Relaxed structures from a DFT study of randomly placed Si atoms on Pt sites in PtSi (Pnma); 3.0 per 100 lattice sites, or 6% of the Pt sites

They can include metastable forms, forms that only their symmetry keeps from distorting, and reference structures, such as a clean host or a free molecule. Many lattices were held, and may come from another functional. Learned potentials proposed many of the starting structures, and made any amorphous part.

A periodic cell (94 Pt and 106 Si atoms), relaxed in PBEsol with the lattice free:
200
Lattice="5.5741 3.6421 -11.8391 11.1088 7.2525 5.8909 5.6101 -14.6007 0.0076" pbc="T T T"
Si 7.409 -0.878 -11.372
Pt 11.182 -10.128 -10.7
Pt 11.104 -6.513 -10.696
Pt 8.355 -2.657 -10.025
Pt 8.363 0.975 -10.042
Pt 8.352 4.616 -10.029
Si 10.177 -8.289 -9.374
Si 10.195 -4.656 -9.43
Si 10.174 -1.014 -9.393
Si 10.173 2.637 -9.394
Si 4.623 2.68 -9.379
Si 10.157 6.298 -9.393
Si 6.488 -2.471 -8.489
Si 12.188 -10.047 -8.387
Si 12.156 -6.435 -8.395
Si 12.157 -2.811 -8.434
Si 12.129 0.841 -8.378
Si 6.57 0.989 -8.42
Si 12.111 4.47 -8.399
Pt 8.502 -4.577 -7.756
Pt 13.957 -0.859 -7.753
Pt 8.384 2.774 -7.751
Pt 8.384 -8.268 -7.696
Pt 13.976 -8.168 -7.743
Pt 13.988 -4.501 -7.734
Pt 8.35 -0.908 -7.731
Pt 13.92 2.796 -7.744
Pt 13.95 6.446 -7.744
Si 5.45 -0.661 -7.183
Pt 11.191 -8.259 -7.06
Pt 11.242 -4.627 -7.084
Pt 11.169 -1.035 -7.124
Pt 11.14 2.618 -7.065
Pt 16.696 2.578 -7.139
Pt 11.154 6.23 -7.067
Pt 16.741 -4.768 -7.028
Pt 5.598 2.788 -7.045
Pt 16.705 -0.998 -6.915
Si 9.412 -6.405 -6.466
Si 20.519 -2.763 -6.464
Si 9.351 -2.723 -6.451
Si 14.899 8.233 -6.45
Si 9.407 -10.049 -6.401
Si 14.927 -6.401 -6.402
Si 14.922 -2.728 -6.389
Si 9.356 0.885 -6.426
Si 14.93 0.927 -6.37
Si 9.337 4.569 -6.423
Si 14.882 4.58 -6.439
Si 3.707 1.112 -6.332
Si 7.409 -4.56 -5.495
Si 18.647 -1.081 -5.485
Si 7.219 -0.952 -5.487
Si 12.974 -1.004 -5.45
Si 18.526 2.744 -5.482
Si 7.487 -8.232 -5.366
Si 12.966 -8.231 -5.417
Si 12.959 -4.592 -5.405
Si 18.535 -4.621 -5.434
Si 7.378 2.735 -5.418
Si 12.96 2.871 -5.44
Si 12.926 6.405 -5.433
Pt 5.589 -6.693 -4.859
Pt 16.674 4.261 -4.897
Pt 16.694 8.079 -4.863
Pt 11.173 -10.054 -4.767
Pt 16.718 -6.56 -4.763
Pt 11.144 -6.435 -4.784
Pt 5.626 -2.96 -4.758
Pt 16.718 -2.988 -4.773
Pt 11.159 -2.765 -4.835
Pt 5.538 0.883 -4.775
Pt 11.122 4.432 -4.777
Si 16.783 0.437 -4.693
Si 11.155 0.861 -4.675
Pt 8.321 0.897 -4.174
Pt 19.272 0.857 -4.153
Pt 13.706 0.954 -4.188
Pt 8.383 -10.018 -4.069
Pt 13.915 -6.407 -4.091
Pt 8.367 -6.309 -4.119
Pt 13.947 -2.783 -4.078
Pt 19.506 -2.807 -4.107
Pt 8.382 -2.663 -4.13
Pt 2.755 1.017 -4.067
Pt 8.34 4.579 -4.103
Pt 13.909 4.714 -4.067
Pt 13.906 8.251 -4.114
Si 15.707 2.435 -3.713
Si 15.771 6.251 -3.626
Si 10.181 -8.236 -3.459
Si 4.645 -4.735 -3.481
Si 10.142 -4.556 -3.522
Si 4.644 -0.986 -3.489
Si 10.166 -0.945 -3.476
Si 15.726 -4.717 -3.446
Si 10.177 2.648 -3.44
Si 4.596 2.734 -3.436
Si 10.156 6.274 -3.449
Si 15.796 -1.177 -3.281
Si 12.168 -10.138 -2.461
Si 6.579 -6.508 -2.491
Si 12.103 -6.457 -2.452
Si 6.584 -2.847 -2.47
Si 12.109 -2.782 -2.5
Si 17.697 -2.712 -2.452
Si 6.557 0.841 -2.476
Si 6.582 -10.112 -2.439
Si 17.709 -6.385 -2.435
Si 17.601 1.505 -2.449
Si 12.13 4.508 -2.443
Si 12.116 0.863 -2.346
Pt 19.509 -4.556 -1.857
Pt 2.831 -4.454 -1.865
Pt 8.412 -11.781 -1.796
Pt 13.959 -8.211 -1.821
Pt 8.411 -8.133 -1.807
Pt 13.901 -4.637 -1.842
Pt 8.359 -4.499 -1.836
Pt 13.916 -0.96 -1.836
Pt 8.374 -0.861 -1.84
Pt 2.831 -0.815 -1.841
Pt 8.386 2.755 -1.834
Pt 14.095 2.797 -1.826
Pt 14.05 6.517 -1.787
Si 17.058 -0.432 -1.312
Pt 11.179 -8.359 -1.162
Pt 5.619 -4.736 -1.16
Pt 11.109 -4.607 -1.226
Pt 5.615 -1.051 -1.167
Si 16.52 3.209 -1.193
Pt 5.617 -11.963 -1.122
Pt 5.615 -8.349 -1.127
Pt 16.701 -4.492 -1.145
Pt 11.126 -1.035 -1.121
Pt 5.611 2.602 -1.133
Pt 11.175 2.677 -1.094
Pt 11.178 6.33 -1.15
Si 9.37 -10.006 -0.484
Si 9.463 -6.358 -0.489
Si 14.887 -6.404 -0.505
Si 3.768 -6.33 -0.51
Si 14.864 -2.797 -0.516
Si 3.795 -2.698 -0.537
Si 9.317 -2.733 -0.511
Si 3.778 0.95 -0.517
Si 9.331 0.915 -0.506
Si 14.814 0.868 -0.524
Si 9.352 4.562 -0.518
Si 14.776 4.687 -0.433
Si 12.917 -4.494 0.444
Si 7.405 -11.841 0.51
Si 12.974 -8.314 0.467
Si 7.407 -8.202 0.502
Si 7.389 -4.553 0.493
Si 18.477 -4.558 0.491
Si 1.826 -0.877 0.474
Si 7.366 -0.883 0.484
Si 12.922 -0.913 0.485
Si 7.372 2.734 0.499
Si 12.964 2.767 0.493
Si 12.885 6.453 0.518
Pt 11.171 -10.167 1.132
Pt 5.565 -6.518 1.106
Pt 16.629 -6.422 1.12
Pt 5.552 -2.888 1.118
Pt 11.077 -2.935 1.141
Pt 16.682 -2.815 1.14
Pt 5.548 0.773 1.116
Pt 11.094 0.771 1.126
Pt 11.111 4.485 1.143
Si 11.16 -6.57 1.307
Pt 8.37 -9.987 1.828
Pt 13.72 -6.369 1.75
Pt 8.371 -6.34 1.77
Pt 13.89 -2.676 1.817
Pt 8.308 -2.643 1.812
Pt 8.326 0.97 1.823
Pt 13.917 0.964 1.788
Pt 8.348 4.566 1.824
Pt 13.901 4.665 1.804
Si 15.693 -4.624 2.443
Si 10.139 -1.025 2.428
Si 10.155 2.658 2.434
Si 10.122 6.342 2.427
Si 10.204 -8.35 2.51
Si 10.192 -4.705 2.502
Si 15.699 -1.046 2.488
Si 17.687 -6.473 3.443
Si 12.09 -2.852 3.439
Si 12.111 0.821 3.414
Si 12.103 4.471 3.444
Si 12.151 -10.151 3.456
Si 12.09 -6.459 3.592
Pt 13.899 -4.537 4.038
Pt 13.936 -8.159 4.069
Pt 13.901 -0.857 4.074
Pt 11.159 2.573 4.749
Pt 11.138 6.256 4.741
Si 14.878 -2.756 5.393

A periodic cell (94 Pt and 106 Si atoms), relaxed in PBEsol with the lattice free:
200
Lattice="-5.5679 3.6538 11.9341 11.0355 -7.2643 5.905 11.0787 10.9471 -0.0232" pbc="T T T"
Si 7.32 6.473 0.446
Pt 11.044 8.371 1.137
Si 5.52 4.612 1.385
Pt 8.095 4.535 1.73
Pt 8.274 8.242 1.816
Pt 13.824 8.157 1.783
Pt 2.769 0.858 1.853
Si 10.059 6.503 2.426
Si 4.539 -0.919 2.459
Si 10.094 10.129 2.462
Si 4.626 2.723 2.56
Si 11.976 4.684 3.347
Si 6.506 -2.73 3.416
Si 6.454 8.121 3.424
Si 12.039 8.265 3.441
Si 0.99 0.946 3.483
Si 6.56 0.854 3.499
Si 6.526 4.429 3.641
Pt 8.248 6.395 4.03
Pt 2.75 -0.984 4.116
Pt 8.316 -0.986 4.083
Pt 2.831 2.693 4.138
Pt 13.815 2.691 4.094
Pt 13.825 6.317 4.058
Pt 8.309 10.07 4.107
Pt 8.485 2.733 4.159
Si 11.08 2.819 4.469
Pt 16.594 2.87 4.72
Pt 16.584 6.476 4.737
Pt 5.508 -0.941 4.763
Pt 11.104 -0.836 4.765
Pt 0.006 2.751 4.813
Pt 5.463 6.302 4.794
Pt 11.035 6.499 4.757
Pt 11.08 10.116 4.779
Pt 5.611 2.546 4.965
Si 9.283 -2.772 5.398
Si 14.735 0.923 5.41
Si 14.749 4.529 5.383
Si 20.33 4.579 5.39
Si 9.304 4.677 5.432
Si 9.178 8.232 5.392
Si 14.777 8.168 5.415
Si 9.262 11.86 5.427
Si 3.736 0.826 5.463
Si 9.325 0.825 5.457
Si 3.744 4.512 5.469
Si 3.784 8.076 5.645
Si 7.141 10.158 6.328
Si 7.285 -4.556 6.393
Si 12.858 -4.553 6.418
Si 7.324 -1.011 6.388
Si 12.591 2.747 6.383
Si 7.478 2.758 6.424
Si 18.336 2.785 6.386
Si 7.303 6.258 6.387
Si 12.824 6.395 6.399
Si 1.725 -0.957 6.472
Si 12.851 -0.917 6.451
Si 1.771 2.684 6.452
Si 1.744 6.237 6.458
Pt 11.046 -2.704 7.027
Pt 16.55 0.977 6.991
Pt 16.54 4.699 6.991
Pt 11.032 -6.266 7.053
Pt 5.495 -2.651 7.075
Pt -0.059 0.977 7.112
Pt -0.039 4.585 7.094
Pt 5.512 4.644 7.132
Pt 11.067 4.787 7.105
Pt 10.9 8.335 7.065
Pt 11.046 0.886 7.186
Si 5.56 1.046 7.208
Si 5.5 8.34 7.31
Pt 7.979 8.207 7.632
Pt 8.273 -2.801 7.744
Pt 13.824 -2.765 7.701
Pt 2.734 0.839 7.734
Pt 8.156 0.843 7.716
Pt 13.798 4.492 7.719
Pt 19.317 4.562 7.709
Pt 13.778 8.152 7.735
Pt 13.806 0.922 7.777
Pt 2.745 4.436 7.795
Pt 8.329 4.493 7.784
Pt 2.436 8.12 7.758
Pt 8.276 11.854 7.757
Si 15.561 2.795 8.197
Si 10.058 -4.506 8.397
Si 10.045 -0.952 8.395
Si 4.57 -0.827 8.384
Si 15.553 -0.837 8.403
Si -1.029 2.772 8.443
Si 10.162 2.817 8.364
Si 4.492 6.458 8.412
Si 9.99 6.523 8.402
Si 15.58 6.453 8.36
Si 10.023 10.1 8.398
Si 4.581 2.791 8.48
Si 4.553 10.159 8.481
Si 17.512 4.584 9.334
Si 12.049 -2.76 9.354
Si 6.482 -2.704 9.399
Si 0.951 0.948 9.42
Si 0.961 4.505 9.411
Si 6.493 4.628 9.419
Si 12.028 4.73 9.374
Si 11.994 8.298 9.365
Si 12.034 0.938 9.477
Si 6.545 0.978 9.539
Si 6.501 11.97 9.452
Si 6.465 8.303 9.6
Si 0.895 8.199 9.68
Pt 8.249 -4.565 10.029
Pt 2.764 -0.957 10.03
Pt 8.26 -0.942 10.038
Pt 8.363 2.647 10.047
Pt 8.246 6.322 10.039
Pt 13.809 6.378 10.016
Pt 2.735 9.97 10.035
Pt 8.257 9.996 10.021
Pt 13.768 -0.901 10.083
Pt 2.77 2.64 10.077
Pt -2.786 2.712 10.116
Pt 2.717 6.305 10.054
Pt 14.057 2.689 10.165
Si 16.563 2.69 10.46
Pt 11.157 2.91 10.635
Pt 11.03 -0.976 10.662
Pt 5.525 -0.844 10.746
Pt 16.567 6.422 10.696
Pt 11.028 6.558 10.733
Pt 11.043 10.134 10.721
Pt -0.013 2.763 10.78
Pt 5.566 2.841 10.777
Pt -0.027 6.25 10.803
Pt 5.476 6.473 10.788
Pt 5.501 10.25 10.802
Si 9.284 4.546 11.327
Si 14.807 8.214 11.344
Si 9.234 -2.744 11.353
Si 3.721 0.867 11.396
Si 9.505 0.897 11.392
Si 3.719 4.52 11.39
Si 14.796 4.66 11.405
Si 3.638 8.184 11.366
Si 9.217 8.205 11.356
Si 9.25 11.835 11.377
Si 3.695 11.864 11.41
Si -1.811 4.535 11.458
Si 7.263 -4.519 12.366
Si 1.75 -0.914 12.372
Si 7.31 -0.895 12.372
Si 1.76 2.719 12.42
Si 7.364 2.695 12.366
Si 12.849 2.811 12.358
Si 1.769 6.264 12.412
Si 7.281 6.363 12.38
Si 12.811 6.416 12.359
Si 7.287 10.033 12.397
Si -3.777 2.744 12.456
Pt 5.479 -2.634 13.029
Pt -0.052 0.957 13.038
Pt 5.486 0.985 13.037
Pt 5.523 4.62 12.998
Pt 11.028 4.691 12.976
Pt 10.998 8.319 13.014
Pt 5.397 8.402 12.985
Pt -0.017 4.576 13.132
Pt 16.567 4.739 13.075
Si 10.981 1.016 13.332
Pt 8.227 -2.74 13.705
Pt 2.724 0.869 13.725
Pt 8.268 0.876 13.667
Pt 8.274 4.505 13.684
Pt 13.789 4.58 13.714
Pt 8.219 8.14 13.693
Pt 13.782 8.196 13.689
Pt 2.773 4.493 13.784
Si 4.489 6.464 14.161
Si 10.029 6.453 14.335
Si 4.523 -0.852 14.364
Si 10.06 -0.903 14.389
Si 4.548 2.776 14.372
Si 10.059 2.879 14.395
Si 15.582 6.516 14.378
Si 10.036 10.084 14.35
Si 6.473 4.588 15.32
Si 11.992 4.674 15.33
Si 11.997 8.295 15.328
Si 6.485 -2.653 15.368
Si 6.505 0.971 15.364
Pt 2.73 -0.944 15.994
Pt 8.268 -0.901 16.026
Pt 8.27 2.672 16.048
Pt 13.788 6.383 15.992
Pt 5.521 -0.82 16.682
Pt 10.994 2.91 16.672
Pt 16.562 6.554 16.699
Si 9.414 0.906 17.377

A periodic cell (94 Pt and 106 Si atoms), relaxed in PBEsol with the lattice free:
200
Lattice="-11.1283 -3.6183 -5.9152 -5.5889 7.2475 11.8707 0.0035 14.5703 -5.9794" pbc="T T T"
Pt -11.125 8.289 -10.796
Pt -8.327 11.84 -10.089
Si -10.083 8.116 -8.388
Si -10.109 11.758 -8.378
Pt -8.321 10.086 -7.744
Pt -8.115 6.692 -7.613
Si -10.753 3.541 -7.283
Pt -5.524 10.138 -7.178
Pt -10.979 6.15 -7.114
Pt -11.086 9.881 -7.054
Pt -11.121 13.553 -7.072
Pt -5.541 13.659 -7.124
Si -7.284 4.622 -6.423
Si -12.927 11.866 -6.432
Si -7.343 11.866 -6.438
Si -7.047 8.392 -6.306
Si -9.387 -0.962 -5.485
Si -3.726 10.081 -5.505
Si -9.335 13.662 -5.452
Si -3.753 13.681 -5.478
Si -9.238 6.459 -5.407
Si -9.301 10.046 -5.431
Si -9.373 2.643 -5.349
Pt -11.153 4.407 -4.865
Pt -11.137 0.822 -4.816
Pt -5.52 4.503 -4.767
Pt -11.146 8.048 -4.788
Pt -11.14 11.73 -4.799
Pt -5.545 11.798 -4.82
Pt -11.108 -2.765 -4.669
Si -5.653 8.104 -4.467
Pt -13.901 15.437 -4.159
Pt -8.37 15.517 -4.154
Pt -8.358 0.848 -4.059
Pt -8.386 4.587 -4.119
Pt -3.242 8.243 -4.064
Pt -8.381 8.302 -4.085
Pt -13.952 11.886 -4.126
Pt -8.36 11.912 -4.11
Pt -2.785 11.899 -4.13
Pt -2.792 15.519 -4.139
Si -6.561 -0.916 -3.455
Si -12.113 2.677 -3.482
Si -6.554 2.714 -3.468
Si -12.102 6.284 -3.473
Si -12.106 9.952 -3.486
Si -12.097 13.594 -3.505
Si -6.556 13.622 -3.496
Si -12.122 -0.948 -3.424
Si -6.564 6.246 -3.374
Si -6.554 10.044 -3.418
Si -0.975 10.185 -3.397
Si -0.97 13.633 -3.448
Si -10.162 0.816 -2.456
Si -4.553 0.891 -2.467
Si -10.152 4.486 -2.479
Si -10.165 8.141 -2.456
Si -10.172 11.807 -2.462
Si -4.608 11.796 -2.495
Si -4.584 15.411 -2.509
Si -10.156 15.456 -2.494
Si -4.555 4.467 -2.437
Si -4.678 8.119 -2.196
Pt -13.911 10.103 -1.883
Pt -2.839 10.143 -1.859
Pt -13.889 13.677 -1.893
Pt -8.347 13.732 -1.855
Pt -8.349 -0.919 -1.797
Pt -8.329 2.748 -1.831
Pt -2.582 2.744 -1.761
Pt -8.372 6.441 -1.805
Pt -2.862 6.426 -1.768
Pt -13.9 6.452 -1.831
Pt -8.381 10.116 -1.814
Pt -2.764 13.72 -1.844
Pt -11.104 2.627 -1.158
Si -0.135 3.221 -1.191
Pt -11.129 6.263 -1.15
Pt -5.557 13.58 -1.179
Pt -5.556 17.202 -1.206
Pt -11.112 17.302 -1.189
Pt -5.517 2.635 -1.136
Pt -5.619 6.184 -1.059
Pt -11.138 9.927 -1.145
Pt -5.626 9.962 -1.084
Pt -11.131 13.628 -1.148
Si -1.908 8.296 -0.555
Si -12.902 0.92 -0.51
Si -7.365 0.908 -0.506
Si -1.774 0.862 -0.454
Si -7.414 4.535 -0.487
Si -12.974 4.583 -0.487
Si -7.42 8.242 -0.496
Si -12.932 8.253 -0.524
Si -1.763 11.843 -0.537
Si -13.057 11.876 -0.467
Si -7.416 11.896 -0.514
Si -12.891 15.45 -0.528
Si -7.375 15.5 -0.539
Si -1.956 4.688 -0.41
Si -14.985 9.761 0.334
Si -14.972 13.946 0.311
Si -9.356 2.734 0.507
Si -3.755 2.74 0.507
Si -14.908 6.435 0.479
Si -9.365 6.379 0.521
Si -9.401 10.049 0.519
Si -3.774 10.044 0.477
Si -9.377 13.682 0.486
Si -3.778 13.666 0.473
Si -14.899 17.284 0.458
Si -9.34 17.32 0.455
Si -3.794 17.26 0.453
Si -3.831 6.375 0.564
Pt -5.585 0.824 1.147
Pt -11.214 4.486 1.134
Pt -11.147 8.093 1.126
Pt -5.622 8.088 1.143
Pt -11.339 11.787 1.15
Pt -5.595 11.766 1.061
Pt -5.598 15.401 1.098
Pt -11.111 15.518 1.118
Pt -11.135 0.836 1.154
Pt -5.621 4.417 1.169
Si -15.088 11.861 1.216
Pt -14.14 4.518 1.785
Pt -8.4 4.584 1.828
Pt -2.794 8.248 1.803
Pt -8.386 8.261 1.828
Pt -8.432 11.9 1.807
Pt -2.768 11.886 1.778
Pt -13.868 15.508 1.828
Pt -8.362 15.517 1.778
Pt -8.341 19.125 1.756
Pt -2.81 4.582 1.872
Pt -13.89 8.221 1.864
Si -6.58 17.295 2.33
Si -12.145 6.32 2.447
Si -6.597 9.987 2.414
Si -6.601 13.587 2.362
Si -12.096 13.694 2.438
Si -12.115 17.341 2.428
Si -6.573 2.648 2.467
Si -12.139 2.687 2.45
Si -6.576 6.304 2.456
Si -12.173 9.955 2.482
Si -4.575 11.699 3.321
Si -4.612 19.286 3.327
Si -4.589 8.145 3.435
Si -15.717 8.39 3.419
Si -10.185 11.748 3.418
Si -14.747 12.045 3.413
Si -10.116 19.146 3.378
Si -10.168 4.543 3.455
Si -4.624 4.491 3.474
Si -10.169 8.185 3.452
Si -4.632 15.444 3.469
Si -10.156 15.457 3.489
Si -15.833 4.886 3.629
Pt -13.887 2.619 4.105
Pt -8.345 2.759 4.104
Pt -2.779 2.762 4.116
Pt -13.872 6.227 4.126
Pt -8.338 6.415 4.099
Pt -2.766 6.423 4.073
Pt -8.345 10.073 4.118
Pt -8.336 13.795 4.108
Pt -8.344 17.217 4.083
Pt -13.93 9.913 4.288
Pt -5.582 17.484 4.537
Pt -5.605 13.395 4.59
Pt -5.564 9.918 4.706
Pt -5.554 6.342 4.791
Pt -11.101 6.374 4.77
Pt -11.12 9.961 4.796
Pt -11.031 13.503 4.772
Si -6.899 15.472 5.182
Si -12.932 4.456 5.427
Si -7.383 4.566 5.395
Si -7.348 8.22 5.439
Si -7.398 11.869 5.426
Si -7.368 19.083 5.374
Si -12.947 8.058 5.468
Si -3.689 6.216 6.356
Si -9.334 6.385 6.427
Si -9.265 13.598 6.419
Si -9.346 10.033 6.46
Pt -5.575 4.476 6.97
Pt -11.142 4.571 7.035
Pt -5.577 11.685 7.009
Si -5.474 7.925 7.09
Pt -11.171 8.14 7.091
Si -6.314 15.402 7.39
Pt -8.382 8.223 7.735
Pt -8.328 11.846 7.821
Si -6.501 9.816 8.259
Si -6.541 6.297 8.411
Si -6.525 13.463 8.671
Pt -8.341 6.311 10.041
Pt -5.537 6.601 10.715
